Relaxed structures from a DFT study of these cases:
- interstitial Cl in NbSi2 (P6222)
- off-center Cl on Nb's site in NbSi2 (P6222)
- Cl on Si's site in NbSi2 (P6222)

They can include metastable forms and reference structures, such as a clean host or a free molecule. Learned potentials proposed many of the starting structures, and made any amorphous part.

A periodic cell (ClNb81Si162), relaxed in r2SCAN:
244
Lattice="14.3803 0 0 -7.1902 12.4537 0 0 0 19.755" pbc="T T T"
Si 10.807 3.521 0.999
Si -1.246 4.799 1.038
Si 1.183 0.644 1.061
Si 5.942 0.657 1.088
Si 10.727 0.658 1.075
Nb -1.182 2.069 1.073
Nb 3.607 2.074 1.082
Nb 8.382 2.074 1.077
Si 1.286 3.484 1.059
Si 6.046 3.492 1.088
Si 3.555 4.813 1.08
Si 8.309 4.814 1.075
Nb 1.198 6.233 1.082
Nb 5.989 6.227 1.087
Nb 10.783 6.227 1.082
Si 3.66 7.65 1.088
Si 8.438 7.646 1.079
Si -1.134 7.653 1.084
Si -3.649 8.961 1.088
Si 1.145 8.966 1.089
Si 5.936 8.959 1.088
Nb -5.988 10.372 1.085
Nb -1.194 10.378 1.091
Nb 3.603 10.384 1.089
Si -3.525 11.791 1.086
Si 1.256 11.793 1.086
Si 6.056 11.79 1.083
Si 11.769 2.709 3.069
Si 0.057 1.173 3.2
Nb 9.575 4.138 3.234
Nb 0.08 4.237 3.191
Si -2.326 5.506 3.217
Nb 11.984 0.012 3.292
Si 4.797 1.313 3.28
Si 9.549 1.291 3.277
Si 2.418 2.845 3.268
Si 7.186 2.829 3.278
Nb 4.8 4.149 3.288
Si 2.442 5.5 3.265
Si 7.186 5.465 3.279
Si 0.016 7.027 3.285
Si 4.801 6.993 3.285
Si 9.573 7.019 3.257
Nb -2.39 8.315 3.284
Nb 2.405 8.32 3.282
Nb 7.195 8.303 3.281
Si -4.787 9.629 3.284
Si 0.006 9.635 3.283
Si 4.798 9.617 3.289
Si -2.392 11.131 3.286
Si 2.4 11.125 3.279
Si 7.19 11.099 3.289
Nb -4.78 12.429 3.281
Nb 0.003 12.45 3.286
Cl -0.894 3.132 4.976
Si 10.693 5.194 5.21
Nb 1.185 2.071 5.44
Si 3.674 0.65 5.479
Si 8.45 0.655 5.49
Nb 10.768 2.028 5.475
Nb 5.99 2.08 5.474
Si 3.537 3.489 5.48
Si 8.34 3.49 5.475
Si 6.049 4.808 5.483
Si 1.324 4.895 5.462
Nb 3.617 6.227 5.484
Nb 8.369 6.243 5.479
Nb -1.213 6.302 5.482
Si 5.94 7.643 5.486
Si -3.664 7.712 5.505
Si 1.148 7.662 5.479
Si -1.14 8.983 5.48
Si 3.659 8.958 5.488
Si 8.436 8.971 5.487
Nb -3.598 10.388 5.487
Nb 1.205 10.384 5.483
Nb 6.003 10.355 5.494
Si -6.038 11.785 5.485
Si -1.255 11.802 5.484
Si 3.541 11.769 5.485
Si 13.212 0.537 5.558
Si -2.276 4.056 6.503
Si 10.708 0.598 7.692
Si 1.121 0.661 7.693
Si 5.925 0.665 7.683
Nb 3.588 2.079 7.674
Nb 8.355 2.054 7.689
Si 1.231 3.489 7.682
Si 6.038 3.488 7.68
Si 3.538 4.808 7.681
Si 8.328 4.808 7.69
Nb 5.987 6.219 7.683
Nb 10.789 6.217 7.702
Nb 1.246 6.271 7.698
Si 3.662 7.644 7.688
Si 8.449 7.641 7.688
Si -1.13 7.726 7.686
Si 5.935 8.949 7.691
Si -3.652 8.967 7.699
Si 1.157 8.985 7.687
Nb -5.983 10.375 7.688
Nb -1.193 10.396 7.684
Nb 3.589 10.363 7.696
Si 6.052 11.739 7.72
Si -3.541 11.799 7.685
Si 1.24 11.779 7.693
Nb 13.131 2.012 7.795
Si 10.634 3.178 7.948
Si -1.048 5.199 7.934
Si 0.007 1.301 9.905
Si 4.784 1.317 9.877
Si 9.564 1.293 9.912
Si 2.394 2.829 9.873
Si 7.179 2.839 9.891
Nb 0.015 4.132 9.935
Nb 4.788 4.149 9.875
Nb 9.552 4.176 9.946
Si -2.442 5.472 9.939
Si 2.401 5.46 9.889
Si 7.175 5.474 9.883
Si 0.018 7.021 9.913
Si 4.794 6.983 9.88
Si 9.585 6.992 9.883
Nb -2.397 8.304 9.891
Nb 2.399 8.308 9.887
Nb 7.193 8.3 9.883
Si -4.795 9.62 9.886
Si -0.003 9.633 9.885
Si 4.797 9.611 9.886
Si -2.399 11.137 9.881
Si 2.395 11.13 9.888
Si 7.198 11.126 9.891
Nb -4.796 12.447 9.88
Nb -0.006 12.452 9.886
Nb 4.794 12.451 9.89
Si 12.01 2.837 9.953
Si 3.649 0.656 12.073
Si 8.431 0.654 12.087
Si 13.238 0.654 12.085
Nb 1.199 2.077 12.08
Nb 5.981 2.073 12.076
Nb 10.775 2.073 12.089
Si -1.256 3.501 12.115
Si 3.537 3.488 12.072
Si 8.306 3.487 12.098
Si 1.269 4.816 12.091
Si 6.041 4.81 12.075
Si 10.837 4.804 12.116
Nb -1.197 6.231 12.083
Nb 3.599 6.227 12.076
Nb 8.385 6.225 12.078
Si -3.656 7.646 12.083
Si 1.153 7.647 12.087
Si 5.933 7.643 12.075
Si -1.14 8.964 12.08
Si 3.654 8.962 12.077
Si 8.446 8.959 12.077
Nb -3.595 10.376 12.074
Nb 1.198 10.378 12.08
Nb 5.991 10.377 12.077
Si -6.048 11.793 12.078
Si -1.261 11.795 12.076
Si 3.534 11.792 12.082
Si 1.142 0.656 14.268
Si 5.932 0.657 14.268
Si 10.726 0.654 14.272
Nb -1.197 2.073 14.274
Nb 3.595 2.074 14.267
Nb 8.386 2.073 14.274
Si 1.259 3.492 14.27
Si 6.047 3.492 14.267
Si 10.841 3.487 14.278
Si -1.253 4.817 14.276
Si 3.539 4.809 14.266
Si 8.327 4.812 14.271
Nb -3.596 6.23 14.276
Nb 1.201 6.229 14.272
Nb 5.991 6.227 14.268
Si -1.139 7.648 14.27
Si 3.654 7.643 14.268
Si 8.446 7.644 14.268
Si -3.652 8.964 14.268
Si 1.141 8.964 14.271
Si 5.934 8.959 14.267
Nb -5.99 10.377 14.268
Nb -1.198 10.379 14.269
Nb 3.596 10.376 14.269
Si -3.537 11.795 14.266
Si 1.256 11.792 14.271
Si 6.051 11.791 14.269
Nb 2.399 -0.001 16.458
Nb 7.19 -0.001 16.459
Si 0.002 1.312 16.457
Si 4.795 1.317 16.458
Si 9.586 1.313 16.458
Si 2.401 2.835 16.457
Si 7.187 2.835 16.458
Si 11.986 2.834 16.456
Nb 0.004 4.152 16.458
Nb 4.795 4.151 16.457
Nb 9.585 4.153 16.456
Si -2.39 5.472 16.453
Si 2.402 5.469 16.458
Si 7.188 5.469 16.459
Si 0.005 6.991 16.459
Si 4.796 6.987 16.459
Si 9.587 6.99 16.459
Nb -2.395 8.305 16.459
Nb 2.399 8.304 16.459
Nb 7.192 8.302 16.459
Si -4.792 9.621 16.458
Si 0.001 9.621 16.46
Si 4.796 9.618 16.459
Si -2.395 11.138 16.459
Si 2.398 11.136 16.459
Si 7.19 11.134 16.456
Nb 4.796 12.452 16.457
Si 13.244 0.649 18.643
Si 3.659 0.655 18.647
Si 8.449 0.655 18.648
Nb 1.202 2.073 18.642
Nb 10.785 2.07 18.636
Si -1.252 3.485 18.634
Si 3.542 3.494 18.646
Si 8.328 3.492 18.642
Si 1.26 4.817 18.643
Si 6.05 4.81 18.648
Si 10.845 4.831 18.621
Nb -1.193 6.232 18.644
Nb 3.599 6.23 18.65
Nb 8.39 6.228 18.646
Si -3.651 7.65 18.649
Si 1.145 7.649 18.649
Si 5.935 7.644 18.65
Si 8.449 8.962 18.647
Nb -3.592 10.377 18.649
Si -6.048 11.786 18.643
Si 3.542 11.789 18.646
Nb 5.995 2.074 18.651
Si -1.139 8.966 18.65
Si 3.656 8.963 18.653
Nb 1.203 10.377 18.651
Nb 5.994 10.375 18.65
Si -1.253 11.794 18.652

A periodic cell (ClNb81Si162), relaxed in r2SCAN:
244
Lattice="14.3803 0 0 -7.1902 12.4537 0 0 0 19.755" pbc="T T T"
Si 1.938 0.309 0.564
Si 10.779 3.528 1.045
Si 6.004 0.675 1.095
Si 10.711 0.654 1.106
Nb 3.682 2.11 1.076
Nb 8.392 2.079 1.095
Nb 13.113 2.106 1.107
Si 1.278 3.532 1.08
Si 6.067 3.501 1.095
Si -1.263 4.821 1.093
Si 3.551 4.823 1.095
Si 8.316 4.82 1.088
Nb 1.206 6.232 1.095
Nb 5.98 6.218 1.091
Nb 10.778 6.231 1.086
Si -1.136 7.648 1.092
Si 3.645 7.635 1.099
Si 8.448 7.633 1.09
Si -3.643 8.942 1.085
Si 5.92 8.931 1.091
Si 1.159 8.956 1.095
Nb 8.398 10.317 1.058
Nb -1.148 10.37 1.097
Nb 3.584 10.366 1.098
Si 5.9 11.679 1.114
Si 1.262 11.793 1.098
Si -3.302 11.711 1.184
Cl 0.572 0.991 2.195
Si 11.793 2.996 3.206
Si 4.807 1.317 3.297
Si 9.566 1.316 3.305
Si 7.191 2.84 3.298
Si 2.42 2.872 3.31
Nb -0.013 4.243 3.314
Nb 4.794 4.16 3.295
Nb 9.555 4.191 3.293
Si -2.417 5.538 3.295
Si 2.401 5.487 3.295
Si 7.177 5.482 3.295
Si -0.002 7.004 3.295
Si 4.79 6.974 3.291
Si 9.582 6.989 3.292
Nb -2.396 8.308 3.295
Nb 2.395 8.288 3.299
Nb 7.185 8.287 3.292
Si -4.79 9.603 3.284
Si 0.016 9.612 3.302
Si 4.774 9.592 3.299
Si 7.164 10.949 3.276
Si -2.334 11.099 3.345
Si 2.386 11.133 3.3
Nb -4.733 12.409 3.283
Nb 0.007 12.449 3.304
Nb 4.736 12.431 3.332
Si -0.701 1.833 3.826
Si 3.651 0.662 5.487
Si 8.444 0.669 5.498
Nb 1.192 2.101 5.534
Nb 5.991 2.075 5.493
Nb 10.806 2.077 5.491
Si 3.546 3.504 5.498
Si 8.328 3.493 5.495
Si 1.272 4.822 5.504
Si 6.048 4.809 5.493
Si 10.819 4.825 5.494
Nb -1.207 6.235 5.492
Nb 3.602 6.23 5.494
Nb 8.387 6.227 5.493
Si 5.932 7.633 5.491
Si -3.659 7.655 5.491
Si 1.141 7.65 5.501
Si -1.141 8.966 5.494
Si 3.644 8.954 5.499
Si 8.445 8.955 5.487
Nb -3.61 10.389 5.481
Nb 1.191 10.382 5.499
Nb 5.976 10.364 5.496
Si -6.056 11.814 5.457
Si -1.245 11.808 5.515
Si 3.503 11.79 5.515
Si -1.28 3.584 5.588
Si 13.193 0.514 5.651
Si 1.131 0.649 7.691
Si 5.931 0.667 7.694
Si 10.724 0.663 7.701
Nb 3.592 2.077 7.686
Nb 8.39 2.079 7.689
Nb 13.17 2.074 7.708
Si 1.255 3.498 7.694
Si 6.05 3.491 7.687
Si 10.837 3.497 7.69
Si -1.253 4.85 7.729
Si 3.535 4.813 7.69
Si 8.329 4.812 7.687
Nb -3.596 6.234 7.687
Nb 1.197 6.234 7.694
Nb 5.988 6.224 7.688
Si 3.648 7.64 7.692
Si 8.445 7.645 7.683
Si -1.142 7.652 7.689
Si 5.929 8.944 7.688
Si -3.652 8.969 7.684
Si 1.141 8.964 7.69
Nb -1.199 10.381 7.689
Nb 3.592 10.374 7.694
Nb 8.384 10.381 7.675
Si -3.543 11.799 7.68
Si 1.253 11.799 7.692
Si 6.044 11.732 7.762
Nb 2.396 0 9.879
Nb 7.189 0.002 9.881
Nb 11.977 -0.001 9.894
Si 0.001 1.315 9.882
Si 4.79 1.319 9.88
Si 9.582 1.32 9.886
Si 2.395 2.833 9.879
Si 7.189 2.836 9.88
Si 11.98 2.838 9.889
Nb 0 4.152 9.888
Nb 4.793 4.15 9.879
Nb 9.585 4.153 9.882
Si -2.408 5.475 9.892
Si 2.395 5.467 9.883
Si 7.189 5.468 9.879
Si -0.001 6.991 9.885
Si 4.791 6.982 9.881
Si 9.585 6.988 9.878
Nb -2.4 8.307 9.879
Nb 2.394 8.302 9.883
Nb 7.189 8.3 9.879
Si -4.795 9.621 9.872
Si -0.002 9.622 9.881
Si 4.79 9.612 9.887
Si -2.401 11.139 9.876
Si 2.394 11.139 9.885
Si 7.206 11.126 9.899
Si 3.653 0.658 12.069
Si 8.445 0.658 12.075
Si 13.241 0.663 12.07
Nb 1.198 2.075 12.072
Nb 5.992 2.075 12.07
Nb 10.784 2.074 12.077
Si -1.257 3.492 12.076
Si 3.537 3.494 12.069
Si 8.33 3.491 12.073
Si 1.257 4.81 12.076
Si 6.05 4.809 12.07
Si 10.84 4.807 12.078
Nb -1.199 6.227 12.075
Nb 3.595 6.226 12.072
Nb 8.389 6.225 12.07
Si -3.653 7.643 12.07
Si 1.14 7.644 12.075
Si 5.933 7.641 12.07
Si -1.142 8.959 12.072
Si 3.651 8.959 12.075
Si 8.448 8.956 12.066
Nb -3.596 10.377 12.068
Nb 1.197 10.378 12.075
Nb 5.99 10.375 12.072
Si -6.047 11.799 12.075
Si -1.257 11.791 12.067
Si 3.532 11.795 12.079
Si 6.033 11.803 14.246
Si 1.138 0.658 14.263
Si 5.945 0.652 14.253
Si 10.73 0.657 14.273
Nb -1.198 2.075 14.266
Nb 3.596 2.076 14.257
Nb 8.394 2.075 14.266
Si 1.256 3.491 14.266
Si 6.055 3.494 14.26
Si 10.847 3.491 14.269
Si -1.252 4.808 14.265
Si 3.537 4.807 14.262
Si 8.334 4.809 14.264
Nb -3.593 6.226 14.264
Nb 1.198 6.226 14.266
Nb 5.992 6.224 14.262
Si -1.139 7.644 14.265
Si 3.651 7.64 14.264
Si 8.449 7.643 14.26
Si -3.648 8.958 14.259
Si 1.141 8.96 14.266
Si 5.93 8.954 14.258
Nb -5.989 10.372 14.251
Nb -1.195 10.377 14.263
Nb 3.594 10.376 14.266
Si -3.532 11.794 14.256
Si 1.259 11.795 14.267
Si 4.827 1.34 16.416
Si -4.788 9.618 16.444
Si 7.138 11.1 16.383
Nb -4.789 12.443 16.437
Nb 7.196 0.003 16.458
Si -0.004 1.304 16.454
Si 9.593 1.321 16.461
Si 2.402 2.836 16.451
Si 7.198 2.837 16.456
Si 11.99 2.831 16.465
Nb 0.002 4.15 16.459
Nb 4.8 4.154 16.451
Nb 9.59 4.152 16.456
Si -2.388 5.47 16.451
Si 2.4 5.468 16.455
Si 7.193 5.47 16.455
Si -0.001 6.985 16.458
Si 4.793 6.979 16.453
Si 9.591 6.984 16.453
Nb -2.395 8.305 16.456
Nb 2.396 8.298 16.457
Nb 7.188 8.297 16.451
Si 0.002 9.619 16.458
Si 4.781 9.606 16.457
Si -2.39 11.134 16.455
Si 2.398 11.136 16.462
Nb 4.798 12.451 16.47
Si -6.151 11.682 18.494
Si 3.744 0.684 18.557
Nb 1.224 2.083 18.611
Si 3.54 3.513 18.641
Si 1.261 4.823 18.647
Si 6.055 4.813 18.644
Si 10.848 4.826 18.63
Nb 8.396 6.223 18.646
Si -3.643 7.648 18.647
Si 5.932 7.632 18.646
Si 8.459 8.928 18.63
Si -1.139 8.959 18.65
Nb 5.987 10.358 18.649
Si 8.459 0.659 18.654
Si 13.259 0.662 18.688
Nb 6.003 2.073 18.653
Nb 10.802 2.068 18.664
Si -1.252 3.493 18.658
Si 8.336 3.495 18.651
Nb -1.198 6.226 18.652
Nb 3.595 6.235 18.651
Si 1.14 7.642 18.652
Si 3.644 8.954 18.654
Nb -3.604 10.397 18.654
Nb 1.199 10.376 18.652
Si -1.231 11.782 18.651
Si 3.532 11.791 18.658

A periodic cell (ClNb80Si162), relaxed in r2SCAN:
243
Lattice="14.3803 0 0 -7.1902 12.4537 0 0 0 19.755" pbc="T T T"
Si 10.568 3.526 0.997
Si 1.091 0.702 1.085
Si 5.938 0.669 1.097
Si 10.733 0.672 1.096
Nb 3.631 2.083 1.096
Nb 8.344 2.055 1.1
Si 1.452 3.544 1.059
Si 6.044 3.495 1.1
Si 3.584 4.836 1.091
Si 8.298 4.822 1.106
Nb 1.222 6.241 1.092
Nb 5.997 6.239 1.098
Nb 10.763 6.238 1.095
Si 3.66 7.663 1.096
Si 8.436 7.662 1.098
Si -1.125 7.76 1.059
Si -3.664 8.974 1.093
Si 1.161 8.982 1.096
Si 5.938 8.996 1.106
Nb -6.003 10.408 1.1
Nb -1.194 10.395 1.096
Nb 3.599 10.388 1.096
Si -3.556 11.812 1.088
Si 1.274 11.803 1.099
Si 6.052 11.891 1.112
Si -1.211 5.287 1.214
Cl -1.304 3.046 1.277
Nb -0.032 4.088 3.247
Nb 2.384 0.005 3.288
Nb 11.971 0.002 3.333
Si -0.045 1.324 3.338
Si 4.792 1.314 3.299
Si 9.582 1.307 3.299
Si 2.389 2.792 3.292
Si 7.187 2.828 3.303
Nb 9.609 4.124 3.288
Nb 4.793 4.156 3.299
Si -2.435 5.446 3.336
Si 2.383 5.447 3.294
Si 7.188 5.464 3.304
Si -0.001 7.005 3.307
Si 4.793 6.99 3.296
Si 9.575 6.989 3.297
Nb -2.402 8.296 3.286
Nb 2.39 8.294 3.296
Nb 7.186 8.304 3.298
Si -4.799 9.624 3.295
Si -0.005 9.624 3.292
Si 4.789 9.625 3.297
Si -2.41 11.14 3.289
Si 2.394 11.133 3.298
Si 7.176 11.125 3.301
Nb -0.009 12.443 3.296
Si 11.965 2.689 3.434
Si 8.426 0.646 5.496
Si 13.232 0.64 5.522
Si 3.642 0.653 5.489
Nb 1.205 2.063 5.512
Nb 5.985 2.071 5.495
Si -1.257 3.482 5.516
Si 3.534 3.487 5.489
Si 8.332 3.483 5.495
Si 1.244 4.793 5.497
Si 6.048 4.805 5.495
Si 10.825 4.783 5.514
Nb -1.201 6.214 5.487
Nb 3.587 6.22 5.482
Nb 8.392 6.219 5.491
Si -3.65 7.638 5.488
Si 1.142 7.636 5.495
Si 5.932 7.639 5.49
Si -1.151 8.955 5.485
Si 3.649 8.956 5.49
Si 8.445 8.952 5.492
Nb -3.599 10.373 5.486
Nb 1.19 10.368 5.49
Nb 5.988 10.369 5.502
Si -6.055 11.792 5.492
Si -1.263 11.788 5.49
Si 3.526 11.79 5.507
Nb 10.749 2.057 5.56
Si 1.136 0.648 7.692
Si 10.717 0.639 7.711
Si 5.928 0.651 7.685
Nb 3.591 2.07 7.685
Nb 8.382 2.068 7.693
Nb 13.178 2.069 7.704
Si 1.256 3.487 7.691
Si 6.048 3.488 7.686
Si 10.845 3.493 7.71
Si -1.258 4.806 7.692
Si 3.535 4.806 7.682
Si 8.327 4.805 7.688
Nb 1.197 6.22 7.683
Nb 5.989 6.221 7.684
Nb 10.785 6.224 7.684
Si -1.143 7.636 7.68
Si 3.648 7.635 7.683
Si 8.444 7.636 7.685
Si -3.656 8.957 7.684
Si 1.136 8.956 7.686
Si 5.932 8.951 7.689
Nb -1.202 10.37 7.682
Nb 3.591 10.365 7.69
Nb 8.385 10.369 7.685
Si -3.541 11.79 7.683
Si 1.249 11.786 7.686
Si 6.047 11.786 7.696
Si 0.003 1.311 9.882
Si 4.793 1.316 9.878
Si 9.584 1.316 9.884
Si 2.399 2.832 9.877
Si 7.187 2.834 9.881
Si 11.982 2.832 9.887
Nb 0 4.149 9.878
Nb 4.793 4.151 9.877
Nb 9.583 4.151 9.882
Si -2.397 5.47 9.879
Si 2.398 5.467 9.876
Si 7.19 5.469 9.879
Si 0 6.985 9.875
Si 4.794 6.983 9.878
Si 9.587 6.983 9.878
Nb -2.397 8.301 9.876
Nb 2.396 8.299 9.877
Nb 7.191 8.3 9.88
Si -4.793 9.617 9.878
Si -0.001 9.617 9.877
Si 4.794 9.616 9.882
Si -2.398 11.134 9.876
Si 2.394 11.133 9.881
Si 7.193 11.13 9.882
Nb 4.794 12.448 9.886
Nb -4.792 12.45 9.88
Nb -0.002 12.451 9.879
Si 3.654 0.659 12.071
Si 8.444 0.658 12.074
Si 13.241 0.654 12.071
Nb 1.201 2.076 12.068
Nb 5.992 2.077 12.072
Nb 10.783 2.076 12.073
Si -1.257 3.497 12.065
Si 3.54 3.495 12.07
Si 8.329 3.495 12.074
Si 1.257 4.813 12.068
Si 6.049 4.811 12.072
Si 10.842 4.815 12.069
Nb -1.197 6.23 12.067
Nb 3.596 6.229 12.071
Nb 8.388 6.23 12.073
Si -3.653 7.646 12.071
Si 1.14 7.646 12.069
Si 5.934 7.646 12.074
Si -1.142 8.963 12.07
Si 3.652 8.963 12.073
Si 8.446 8.963 12.074
Nb -3.594 10.379 12.071
Nb 1.197 10.379 12.072
Nb 5.992 10.378 12.074
Si -6.047 11.795 12.075
Si -1.256 11.796 12.072
Si 3.535 11.794 12.075
Nb -1.192 2.079 14.244
Si 1.268 3.494 14.247
Si -1.261 4.814 14.248
Si 1.144 0.665 14.264
Si 5.937 0.662 14.265
Si 10.73 0.657 14.266
Nb 3.601 2.077 14.262
Nb 8.391 2.079 14.265
Si 6.052 3.496 14.265
Si 10.837 3.5 14.255
Si 3.544 4.815 14.264
Si 8.333 4.816 14.269
Nb -3.597 6.231 14.266
Nb 1.204 6.23 14.26
Nb 5.996 6.23 14.266
Si -1.139 7.646 14.259
Si 3.659 7.648 14.265
Si 8.446 7.649 14.268
Si -3.653 8.966 14.265
Si 1.144 8.963 14.262
Si 5.936 8.967 14.27
Nb -5.989 10.383 14.27
Nb -1.197 10.381 14.263
Nb 3.598 10.381 14.267
Si -3.536 11.797 14.263
Si 1.259 11.796 14.266
Si 6.053 11.799 14.265
Si 2.405 2.848 16.446
Si 11.973 2.827 16.405
Nb 0.017 4.163 16.411
Si -2.376 5.475 16.443
Si 0.006 6.996 16.447
Si 0.009 9.627 16.449
Nb 2.402 0.012 16.455
Nb 7.189 0.005 16.458
Nb 11.988 0.002 16.457
Si -0.004 1.318 16.452
Si 4.799 1.327 16.458
Si 9.584 1.315 16.454
Si 7.195 2.84 16.457
Nb 4.804 4.163 16.459
Nb 9.597 4.164 16.464
Si 2.411 5.482 16.455
Si 7.197 5.48 16.463
Si 4.804 6.998 16.46
Si 9.588 6.993 16.463
Nb -2.394 8.305 16.452
Nb 2.404 8.312 16.457
Nb 7.194 8.318 16.464
Si -4.788 9.626 16.46
Si 4.802 9.637 16.466
Si -2.396 11.144 16.458
Si 2.399 11.141 16.464
Si 7.19 11.154 16.468
Si -1.221 3.367 18.507
Nb 1.227 2.09 18.618
Nb 10.764 2.07 18.606
Si 1.24 4.824 18.635
Nb -1.183 6.228 18.635
Nb 3.608 6.244 18.649
Si 1.149 7.65 18.649
Si -3.652 7.656 18.65
Si -1.139 8.983 18.629
Si 3.652 0.668 18.654
Si 8.446 0.658 18.657
Si 13.195 0.794 18.709
Nb 5.998 2.085 18.655
Si 3.55 3.506 18.652
Si 8.336 3.501 18.652
Si 6.053 4.825 18.655
Si 10.903 4.807 18.654
Nb 8.391 6.238 18.659
Si 5.937 7.669 18.662
Si 3.654 8.977 18.655
Si 8.445 8.979 18.654
Nb -3.593 10.386 18.652
Nb 1.195 10.38 18.654
Nb 5.985 10.416 18.67
Si -6.039 11.815 18.656
Si -1.256 11.803 18.652
Si 3.541 11.811 18.66
